Relaxed structures: Pm-3m SrTiO3(100) on Fm-3m LaN(100)

1 cell of SrTiO3(100) on 1 of LaN(100), with [001] along [011]; the film is strained by −4.1% and −4.1% in the plane and +3.0% along its normal. The learned potential PET-MAD placed the film on the substrate, for up to three pairs of terminations. DFT then relaxed up to 6 Å on each side of the interface, with the rest of the substrate held and the rest of the film rigid, and the same atoms of each slab alone.

The strained slab of Pm-3m SrTiO3(100) alone (15 O, 5 Sr and 5 Ti atoms), relaxed in r2SCAN+rVV10:
25
Lattice="3.7406 0 0 0 3.7406 0 0 0 32" pbc="T T F"
O 1.876 0.001 6.985
O 0.005 1.871 6.996
Ti 1.873 1.872 7.1
Sr 0.003 0.001 8.899
O 1.874 1.872 8.989
O 1.875 0.001 10.994
O 0.004 1.871 10.995
Ti 1.873 1.872 11.007
Sr 0.003 0.001 12.991
O 1.874 1.872 12.991
O 1.874 0.001 15.001
O 0.003 1.872 15.001
Ti 1.874 1.872 15.001
Sr 0.003 0.001 17.011
O 1.874 1.872 17.011
O 1.874 0.001 19.02
O 0.003 1.872 19.02
Ti 1.874 1.872 19.02
Sr 0.005 0.001 20.986
O 1.873 1.871 21.012
O 0.003 1.869 23.024
O 1.872 3.74 23.025
Ti 1.875 1.871 23.062
Sr 0.005 0.002 24.878
O 1.873 1.87 25.029
